Relaxed point defects in Ga2AsP (P-4m2)

Each is one defect in a periodic cell, named by the atoms that it adds and removes. Nearby atoms may have rearranged, and its site needn't be the most stable one. Unless it was free, the lattice is the bulk crystal's, which may come from another functional.

One interstitial Pd atom (As12Ga24P12Pd, charge +2), relaxed in r2SCAN:
49
Lattice="-3.9287 -7.8574 -5.559 3.9287 -7.8574 5.559 -7.8574 3.9287 5.559" pbc="T T T"
P -1.938 -9.806 -2.706
P -5.973 -5.86 -2.715
P -1.957 -5.858 -2.598
Ga -1.933 -11.822 -1.433
Ga -5.903 -7.842 -1.408
Ga -5.907 -3.849 -1.426
Ga -1.95 -7.87 -1.349
Ga -1.974 -3.864 -1.33
As -3.902 -11.782 -0.02
As -7.879 -7.808 -0.007
As -3.94 -7.828 0.011
As -11.729 -3.888 0.025
As -7.935 -3.863 -0.033
As -3.967 -3.887 0.04
As 0.012 -3.89 0.058
Ga -3.9 -9.814 1.379
Ga -3.918 -5.869 1.427
Ga -3.902 -1.925 1.449
Ga 0.065 -9.801 1.497
Ga -7.915 -5.852 1.45
Ga 0.002 -5.878 1.477
Ga 0.044 -1.944 1.522
Ga -7.813 -1.92 1.642
Ga -0.049 -13.723 1.653
P -5.906 -9.818 2.634
P -1.952 -9.814 2.74
P -5.913 -5.798 2.711
P 1.993 -9.802 2.85
P -1.977 -5.885 2.784
P -5.838 -1.935 2.833
P -1.954 -1.926 2.797
Ga -5.927 -11.833 3.933
Ga -5.912 -7.786 3.921
Ga -1.943 -7.873 4.093
Ga 1.984 -7.8 4.137
Ga -5.893 -3.911 4.141
Ga -1.937 -3.919 4.102
Ga -5.913 0.033 4.148
As -3.981 -7.861 5.494
As -3.914 -3.947 5.525
Pd -5.874 -9.801 5.611
As -7.79 -7.865 5.568
As 0.01 -7.85 5.554
As -7.827 -3.921 5.597
Ga -3.968 -1.959 6.932
Ga -3.982 -5.892 6.993
Ga -0.007 -5.882 6.958
P -1.986 -5.951 8.265
P -5.873 -1.958 8.331

One interstitial Pd atom (As12Ga24P12Pd, charge +4), relaxed in r2SCAN:
49
Lattice="-3.9287 -7.8574 -5.559 3.9287 -7.8574 5.559 -7.8574 3.9287 5.559" pbc="T T T"
P -1.956 -9.884 -2.751
P -5.994 -5.922 -2.696
Ga -5.863 -3.893 -1.45
Ga -1.984 -3.909 -1.465
Ga -2 -11.855 -1.43
Ga -5.902 -7.912 -1.387
Ga -1.982 -7.948 -1.43
As -3.927 -11.803 0.037
As 0.005 -11.809 0.007
As -7.845 -7.882 0.047
As -3.933 -7.859 0.012
As -0.015 -3.959 -0.011
As -7.864 -3.928 -0.021
As -3.921 -3.943 -0.005
Ga -3.907 -5.894 1.424
Ga -3.85 -1.982 1.422
Ga -3.883 -9.836 1.457
Ga 0.043 -9.8 1.464
Ga -7.894 -5.917 1.475
Ga -0.033 -5.925 1.456
Ga 0.017 -2.05 1.51
Ga -0.175 -13.796 1.558
Ga -7.687 -1.986 1.584
P -5.894 -5.79 2.712
P -9.819 -1.994 2.747
P -5.883 -9.807 2.835
P -1.925 -9.834 2.757
P 1.973 -9.817 2.795
P -1.982 -5.907 2.792
P 1.924 -5.923 2.789
P -5.763 -1.967 2.827
P -1.943 -1.98 2.801
Ga -5.898 -11.974 4.025
Ga -5.932 -7.688 4.013
Ga -1.935 -7.898 4.101
Ga 1.937 -7.855 4.123
Ga -1.946 -3.96 4.13
Ga -5.876 -3.918 4.155
Ga -5.881 -0.033 4.178
As -3.968 -7.858 5.504
As -7.853 -3.933 5.531
As -7.841 3.877 5.548
Pd -5.879 -9.84 5.593
As 0.002 -7.884 5.562
As -3.899 -3.95 5.58
Ga -3.961 -5.908 7.029
Ga -0.014 -5.926 6.969
Ga -3.982 -2 7.065
P -1.967 -6.014 8.289

One interstitial Pd atom (As12Ga24P12Pd, charge +1, atomic moments summing to 0.8 μB), relaxed in r2SCAN:
49
Lattice="-3.9287 -7.8574 -5.559 3.9287 -7.8574 5.559 -7.8574 3.9287 5.559" pbc="T T T"
As -3.924 -7.843 -5.538
P -1.949 -9.801 -2.739
P -5.959 -5.866 -2.72
P -1.956 -5.866 -2.663
Ga -1.954 -11.795 -1.445
Ga -1.955 -7.856 -1.383
Ga -5.901 -7.845 -1.411
Ga -5.901 -3.868 -1.423
Ga -1.96 -3.881 -1.379
As -3.914 -11.776 -0.011
As -7.867 -7.822 0.007
As -3.934 -7.831 0.012
As 0.018 -7.844 0.028
As -7.885 -3.89 0.001
As -3.941 -3.894 0.021
As 0.011 -3.898 0.038
Ga -3.908 -9.811 1.404
Ga -7.888 -5.865 1.447
Ga -3.916 -5.866 1.428
Ga -3.902 -1.934 1.443
Ga 0.034 -9.799 1.471
Ga 0.002 -5.874 1.457
Ga 0.024 -1.948 1.488
Ga -0.07 -13.731 1.586
Ga -7.786 -1.924 1.577
P -5.9 -9.813 2.686
P -5.897 -5.823 2.742
P -1.959 -9.806 2.764
P 1.979 -9.804 2.815
P -1.967 -5.875 2.781
P -5.834 -1.94 2.833
P -1.956 -1.936 2.799
Ga -5.916 -11.829 4.002
Ga -5.9 -7.787 3.999
Ga -1.949 -7.85 4.102
Ga 1.964 -7.823 4.125
Ga -5.89 -3.914 4.144
Ga -1.952 -3.915 4.115
Ga -5.899 0.028 4.149
As -3.932 -7.838 5.538
As -3.919 -3.926 5.548
Pd -5.892 -9.805 5.612
As -7.844 -7.843 5.571
As 0.004 -7.843 5.558
Ga -3.963 -5.876 6.994
Ga -0.007 -5.877 6.971
Ga -3.956 -1.951 6.961
P -1.978 -5.928 8.297
P -5.885 -1.955 8.336

One interstitial Pd atom (As12Ga24P12Pd, charge +3, atomic moments summing to 0.7 μB), relaxed in r2SCAN:
49
Lattice="-3.9287 -7.8574 -5.559 3.9287 -7.8574 5.559 -7.8574 3.9287 5.559" pbc="T T T"
P -1.949 -9.827 -2.732
P -5.991 -5.87 -2.701
P -1.962 -5.876 -2.717
Ga -1.972 -11.816 -1.429
Ga -5.903 -7.862 -1.401
Ga -1.964 -7.891 -1.396
Ga -1.972 -3.867 -1.41
Ga -5.885 -3.849 -1.431
As -3.919 -11.771 0.011
As -7.861 -7.828 0.018
As -3.936 -7.825 0.009
As -11.754 -3.913 0.008
As -7.902 -3.884 -0.025
As -3.936 -3.896 0.011
As -0.004 -3.907 0.018
Ga -3.887 -9.805 1.42
Ga -3.911 -5.861 1.422
Ga -3.881 -1.938 1.434
Ga 0.053 -9.774 1.485
Ga -7.903 -5.871 1.464
Ga -0.012 -5.878 1.465
Ga 0.029 -1.977 1.512
Ga -0.123 -13.736 1.607
Ga -7.738 -1.936 1.597
P -5.889 -9.787 2.745
P -5.9 -5.776 2.714
P -1.939 -9.803 2.754
P 1.985 -9.784 2.82
P -1.979 -5.872 2.785
P 1.956 -5.882 2.782
P -5.802 -1.936 2.833
P -1.951 -1.937 2.795
Ga -5.913 -11.889 3.98
Ga -5.916 -7.71 3.98
Ga -1.934 -7.858 4.095
Ga 1.956 -7.803 4.131
Ga -1.942 -3.917 4.116
Ga -5.883 -3.897 4.152
Ga -5.897 0.018 4.161
As -3.965 -7.837 5.505
Pd -5.886 -9.801 5.612
As -7.826 -7.847 5.567
As 0.005 -7.85 5.562
As -7.842 -3.907 5.563
As -3.906 -3.921 5.556
Ga -3.971 -5.872 7.007
Ga -0.011 -5.884 6.962
Ga -3.97 -1.955 7.006
P -1.978 -5.963 8.275

One interstitial Pd atom (As24Ga48P24Pd), loosely relaxed in r2SCAN:
97
Lattice="0 7.8574 -11.118 7.8574 11.7861 0 7.8574 -11.7861 0" pbc="T T T"
As 7.868 0.008 -11.11
As 3.934 3.92 -11.115
As 7.863 3.935 -11.108
As 11.793 3.934 -11.107
As 7.878 7.858 -11.105
As 11.777 7.859 -11.106
As 3.933 11.795 -11.11
As 7.865 11.782 -11.102
As 11.794 11.782 -11.103
As 7.866 15.709 -11.113
Ga 7.864 -1.942 -9.659
Ga 3.936 1.963 -9.671
Ga 7.868 1.97 -9.673
Ga 11.794 1.971 -9.672
Ga 3.933 5.869 -9.66
Ga 7.861 5.895 -9.669
Ga 11.79 5.896 -9.67
Ga 3.936 9.842 -9.662
Ga 7.861 9.821 -9.666
Ga 11.79 9.822 -9.667
Ga 7.869 13.75 -9.671
Ga 7.861 17.658 -9.661
Pd 1.956 7.843 -9.466
P 5.896 -1.963 -8.327
P 9.831 -1.85 -8.25
P 5.903 1.963 -8.333
P 9.831 2.003 -8.329
P 1.973 5.764 -8.25
P 5.901 5.892 -8.329
P 9.827 5.908 -8.332
P 13.752 5.894 -8.329
P 5.901 9.821 -8.325
P 9.826 9.812 -8.325
P 5.903 13.75 -8.333
P 9.831 13.715 -8.324
Ga 5.894 0.002 -6.991
Ga 5.901 3.927 -6.996
Ga 13.754 3.928 -6.997
Ga 9.829 3.959 -6.992
Ga 5.904 7.856 -6.995
Ga 9.829 7.858 -6.985
Ga 13.753 7.859 -6.996
Ga 5.903 11.789 -6.991
Ga 9.828 11.764 -6.981
Ga 9.827 -3.934 -6.918
Ga 9.826 0.098 -6.934
Ga 1.97 3.829 -6.921
As 7.865 3.936 -5.555
As 11.791 3.937 -5.555
As 11.797 7.855 -5.55
As 7.845 -3.933 -5.541
As 3.936 -0.004 -5.542
As 7.848 0.014 -5.535
As 11.807 0.013 -5.535
As 3.954 3.916 -5.533
As 15.701 3.917 -5.534
As 3.953 7.85 -5.542
As 7.861 7.854 -5.549
As 7.864 11.782 -5.544
Ga 7.859 -5.897 -4.108
Ga 3.937 -1.969 -4.113
Ga 7.872 -1.966 -4.118
Ga 11.789 -1.967 -4.119
Ga 3.941 1.957 -4.102
Ga 7.863 1.983 -4.113
Ga 11.787 1.982 -4.114
Ga 3.935 5.888 -4.109
Ga 7.863 5.892 -4.112
Ga 11.789 5.893 -4.113
Ga 7.867 9.818 -4.113
Ga 7.855 13.744 -4.103
P 5.895 -5.895 -2.769
P 9.827 -5.893 -2.77
P 5.909 -1.974 -2.78
P 9.831 -1.967 -2.772
P 1.969 1.972 -2.773
P 5.91 1.978 -2.769
P 9.826 1.971 -2.767
P 13.744 1.978 -2.771
P 5.901 5.89 -2.768
P 9.827 5.891 -2.768
P 5.895 9.812 -2.779
P 9.83 9.815 -2.772
Ga 5.968 -0.001 -1.475
Ga 13.683 0.002 -1.477
Ga 5.9 -3.931 -1.428
Ga 9.827 -3.929 -1.429
Ga 1.967 0.001 -1.445
Ga 9.827 0 -1.44
Ga 1.971 3.933 -1.43
Ga 5.9 3.934 -1.419
Ga 9.829 3.933 -1.423
Ga 13.758 3.934 -1.421
Ga 5.899 7.855 -1.427
Ga 9.828 7.854 -1.432
As 4 -0.002 -0.041
As 15.649 0.005 -0.047
